Relaxed structures: P42/mnm SnO2(110) on R-3m MgCN2(01-12)

3 cells of SnO2(110) on 4 of MgCN2(01-12), with [001] along [2-1-10]; the film is strained by +1.2% and +0.5% in the plane and −0.2% along its normal. The learned potential PET-MAD placed the film on the substrate, for up to three pairs of terminations. DFT then relaxed up to 6 Å on each side of the interface, with the rest of the substrate held and the rest of the film rigid, and the same atoms of each slab alone.

The interface (28 C, 28 Mg, 56 N, 72 O and 36 Sn atoms), relaxed in r2SCAN+rVV10:
220
Lattice="3.2429 0 0 0 20.2567 0 0 0 50.4" pbc="T T F"
N 1.62 2.479 6.513
N 1.62 7.543 6.513
N 1.62 12.607 6.513
N 1.62 17.671 6.513
C 1.621 1.314 6.839
C 1.621 6.379 6.839
C 1.621 11.443 6.839
C 1.621 16.507 6.839
Mg 3.241 3.781 6.953
Mg 3.241 8.845 6.953
Mg 3.241 13.909 6.953
Mg 3.241 18.974 6.953
N 1.621 0.133 7.207
N 1.621 5.197 7.207
N 1.621 10.261 7.207
N 1.621 15.326 7.207
N 3.242 3.556 9.085
N 3.242 8.62 9.085
N 3.242 13.684 9.085
N 3.242 18.748 9.085
Mg 1.62 4.945 9.448
Mg 1.62 10.01 9.448
Mg 1.62 15.074 9.448
Mg 1.62 20.138 9.448
C 3.242 2.411 9.498
C 3.242 7.475 9.498
C 3.242 12.539 9.498
C 3.242 17.603 9.498
N 3.242 1.263 9.911
N 3.242 6.327 9.911
N 3.242 11.391 9.911
N 3.242 16.455 9.911
N 1.621 4.582 11.63
N 1.621 9.646 11.63
N 1.621 14.71 11.63
N 1.621 19.774 11.63
Mg 0 0.911 12.083
C 1.621 3.443 12.083
Mg 0 5.975 12.083
C 1.621 8.507 12.083
Mg 0 11.039 12.083
C 1.621 13.572 12.083
Mg 0 16.104 12.083
C 1.621 18.636 12.083
N 1.621 2.304 12.536
N 1.621 7.369 12.536
N 1.621 12.433 12.536
N 1.621 17.497 12.536
N 0 0.556 14.239
N 0 5.62 14.239
N 0 10.684 14.239
N 0 15.748 14.239
Mg 1.621 1.949 14.692
C 0 4.481 14.692
Mg 1.621 7.013 14.692
C 0 9.546 14.692
Mg 1.621 12.078 14.692
C 0 14.61 14.692
Mg 1.621 17.142 14.692
C 0 19.674 14.692
N 0 3.343 15.145
N 0 8.407 15.145
N 0 13.471 15.145
N 0 18.535 15.145
N 1.621 1.594 16.849
N 1.621 6.658 16.849
N 1.621 11.723 16.849
N 1.621 16.787 16.849
C 1.621 0.456 17.302
Mg 0 2.988 17.302
C 1.621 5.52 17.302
Mg 0 8.052 17.302
C 1.621 10.584 17.302
Mg 0 13.116 17.302
C 1.621 15.648 17.302
Mg 0 18.18 17.302
N 1.621 4.381 17.755
N 1.621 9.445 17.755
N 1.621 14.509 17.755
N 1.621 19.574 17.755
N 3.189 2.746 19.475
N 0.042 7.681 19.473
N 0.044 17.814 19.478
N 3.206 12.704 19.55
C 0.018 1.573 19.807
Mg 1.687 19.225 19.849
C 3.224 16.648 19.855
Mg 1.559 4.12 19.954
C 3.221 6.583 20.01
Mg 1.659 9.038 19.95
C 0.003 11.549 19.955
Mg 1.563 14.138 19.964
N 0.088 0.401 20.139
N 3.167 15.493 20.237
N 0.039 10.395 20.362
N 3.158 5.484 20.539
N 1.481 3.736 22.088
N 1.765 19.138 22.052
Mg 0.134 0.187 22.218
N 1.812 8.549 22.249
C 1.605 17.924 22.231
N 1.508 14.011 22.38
N 1.446 16.75 22.36
C 1.627 2.57 22.463
C 1.544 12.777 22.518
Mg 3.095 15.472 22.522
Mg 3.214 10.24 22.556
N 1.581 11.576 22.632
Mg 3.108 4.82 22.75
N 1.768 1.421 22.806
C 2.24 7.638 22.922
N 2.705 6.689 23.593
O 3.008 3.638 24.514
O 3.048 10.014 24.535
O 3.014 16.534 24.518
O 1.341 18.965 25.554
O 1.33 1.275 25.721
Sn 1.371 3.438 25.745
O 1.383 12.178 25.671
Sn 1.385 16.798 25.682
Sn 2.941 6.761 25.755
Sn 1.41 10.067 25.753
O 1.378 14.679 25.782
Sn 2.952 0 25.886
O 1.317 5.48 25.878
O 1.33 8.04 25.875
Sn 3.001 13.421 25.92
O 2.975 3.25 27.089
O 3.004 10.22 27.107
O 2.989 16.92 27.072
O 2.964 6.733 27.849
O 2.983 13.453 27.899
O 2.969 20.179 27.868
Sn 2.971 3.344 29.132
O 1.349 4.639 29.138
Sn 1.348 6.725 29.126
O 1.356 8.8 29.145
Sn 2.979 10.097 29.139
O 1.356 15.532 29.127
Sn 2.977 16.854 29.124
O 1.35 2.009 29.16
O 1.359 11.422 29.188
Sn 1.357 13.463 29.201
O 1.354 18.167 29.166
Sn 1.351 20.224 29.195
O 2.974 6.722 30.442
O 2.974 13.474 30.442
O 2.974 20.226 30.442
O 2.974 3.344 31.199
O 2.974 10.096 31.199
O 2.974 16.849 31.199
O 1.353 1.272 32.498
Sn 1.353 3.345 32.497
O 1.352 5.418 32.496
Sn 2.974 6.721 32.497
O 1.353 8.024 32.498
Sn 1.353 10.097 32.497
O 1.352 12.17 32.496
Sn 2.974 13.473 32.497
O 1.353 14.776 32.498
Sn 1.353 16.849 32.497
O 1.352 18.922 32.496
Sn 2.974 20.226 32.497
O 2.974 3.346 33.795
O 2.974 10.098 33.795
O 2.974 16.85 33.795
O 2.974 6.72 34.552
O 2.974 13.472 34.552
O 2.974 20.225 34.552
O 1.352 2.042 35.848
Sn 2.974 3.345 35.849
Sn 1.353 6.721 35.849
O 1.352 8.794 35.848
Sn 2.974 10.097 35.849
Sn 1.353 13.473 35.849
O 1.352 15.546 35.848
Sn 2.974 16.849 35.849
Sn 1.353 20.226 35.849
O 1.353 4.648 35.851
O 1.353 11.4 35.851
O 1.353 18.152 35.851
O 2.974 6.722 37.147
O 2.974 13.474 37.147
O 2.974 20.226 37.147
O 2.974 3.344 37.904
O 2.974 10.096 37.904
O 2.974 16.849 37.904
Sn 1.352 3.342 39.15
Sn 1.352 10.095 39.15
Sn 1.352 16.847 39.15
O 1.352 1.286 39.19
O 1.352 5.399 39.189
Sn 2.974 6.718 39.234
O 1.352 8.038 39.19
O 1.352 12.151 39.189
Sn 2.974 13.471 39.234
O 1.352 14.79 39.19
O 1.352 18.904 39.189
Sn 2.974 20.223 39.234
O 2.974 3.344 40.463
O 2.974 10.096 40.463
O 2.974 16.849 40.463
O 2.976 6.716 41.276
O 2.976 13.469 41.276
O 2.976 20.221 41.276
Sn 2.973 3.34 42.455
Sn 2.973 10.093 42.455
Sn 2.973 16.845 42.455
O 1.353 2.093 42.711
O 1.352 4.587 42.713
Sn 1.353 6.717 42.717
O 1.353 8.845 42.711
O 1.352 11.339 42.713
Sn 1.353 13.469 42.717
O 1.353 15.597 42.711
O 1.352 18.091 42.713
Sn 1.353 20.221 42.717
O 2.973 6.722 43.87
O 2.973 13.474 43.87
O 2.973 20.226 43.87

The strained slab of P42/mnm SnO2(110) alone (72 O and 36 Sn atoms), relaxed in r2SCAN+rVV10:
108
Lattice="3.2429 0 0 0 20.2567 0 0 0 33.6" pbc="T T F"
O 2.966 3.333 7.104
O 2.967 10.085 7.104
O 2.966 16.837 7.104
O 1.345 1.205 8.281
Sn 1.345 3.332 8.255
O 1.345 5.459 8.282
O 1.345 7.958 8.281
Sn 1.345 10.085 8.256
O 1.345 12.211 8.281
O 1.345 14.71 8.281
Sn 1.345 16.837 8.255
O 1.345 18.963 8.282
Sn 2.967 6.708 8.524
Sn 2.967 13.46 8.524
Sn 2.967 20.213 8.525
O 2.967 3.333 9.703
O 2.967 10.084 9.703
O 2.967 16.837 9.702
O 2.967 6.709 10.509
O 2.967 13.462 10.509
O 2.967 20.214 10.509
Sn 2.967 3.333 11.736
Sn 2.966 10.085 11.736
Sn 2.966 16.838 11.736
O 1.345 2.011 11.787
O 1.345 4.655 11.786
Sn 1.346 6.709 11.824
O 1.345 8.764 11.786
O 1.345 11.407 11.787
Sn 1.345 13.462 11.824
O 1.345 15.516 11.786
O 1.345 18.16 11.787
Sn 1.345 20.214 11.824
O 2.967 6.711 13.07
O 2.967 13.463 13.07
O 2.967 20.215 13.07
O 2.967 3.333 13.826
O 2.967 10.085 13.826
O 2.967 16.838 13.826
O 1.345 1.261 15.126
Sn 1.346 3.334 15.124
O 1.345 5.407 15.123
Sn 2.967 6.71 15.124
O 1.345 8.013 15.126
Sn 1.346 10.086 15.124
O 1.345 12.159 15.123
Sn 2.967 13.463 15.124
O 1.345 14.766 15.126
Sn 1.346 16.839 15.124
O 1.345 18.912 15.123
Sn 2.967 20.215 15.124
O 2.967 3.335 16.422
O 2.967 10.087 16.422
O 2.967 16.839 16.422
O 2.967 6.709 17.179
O 2.967 13.462 17.179
O 2.967 20.214 17.179
O 1.345 2.031 18.475
Sn 2.967 3.334 18.477
O 1.345 4.637 18.478
Sn 1.346 6.71 18.477
O 1.345 8.783 18.475
Sn 2.967 10.086 18.477
O 1.345 11.389 18.478
Sn 1.346 13.462 18.477
O 1.345 15.536 18.475
Sn 2.967 16.839 18.477
O 1.345 18.142 18.478
Sn 1.346 20.215 18.477
O 2.967 6.711 19.774
O 2.967 13.463 19.774
O 2.967 20.215 19.774
O 2.967 3.333 20.531
O 2.967 10.085 20.531
O 2.967 16.838 20.531
O 1.345 1.275 21.817
Sn 1.345 3.331 21.777
O 1.345 5.388 21.816
O 1.345 8.027 21.817
Sn 1.345 10.084 21.777
O 1.345 12.14 21.816
O 1.345 14.78 21.817
Sn 1.345 16.836 21.777
O 1.345 18.893 21.816
Sn 2.966 6.708 21.861
Sn 2.966 13.46 21.861
Sn 2.966 20.212 21.861
O 2.966 3.333 23.09
O 2.966 10.085 23.09
O 2.966 16.838 23.09
O 2.969 6.705 23.903
O 2.969 13.458 23.903
O 2.969 20.21 23.903
Sn 2.966 3.33 25.082
Sn 2.966 10.082 25.082
Sn 2.966 16.834 25.082
O 1.345 2.082 25.338
O 1.345 4.576 25.34
Sn 1.345 6.706 25.345
O 1.345 8.834 25.338
O 1.345 11.328 25.34
Sn 1.345 13.458 25.345
O 1.345 15.586 25.338
O 1.345 18.081 25.34
Sn 1.345 20.211 25.345
O 2.966 6.711 26.498
O 2.966 13.463 26.498
O 2.966 20.215 26.498
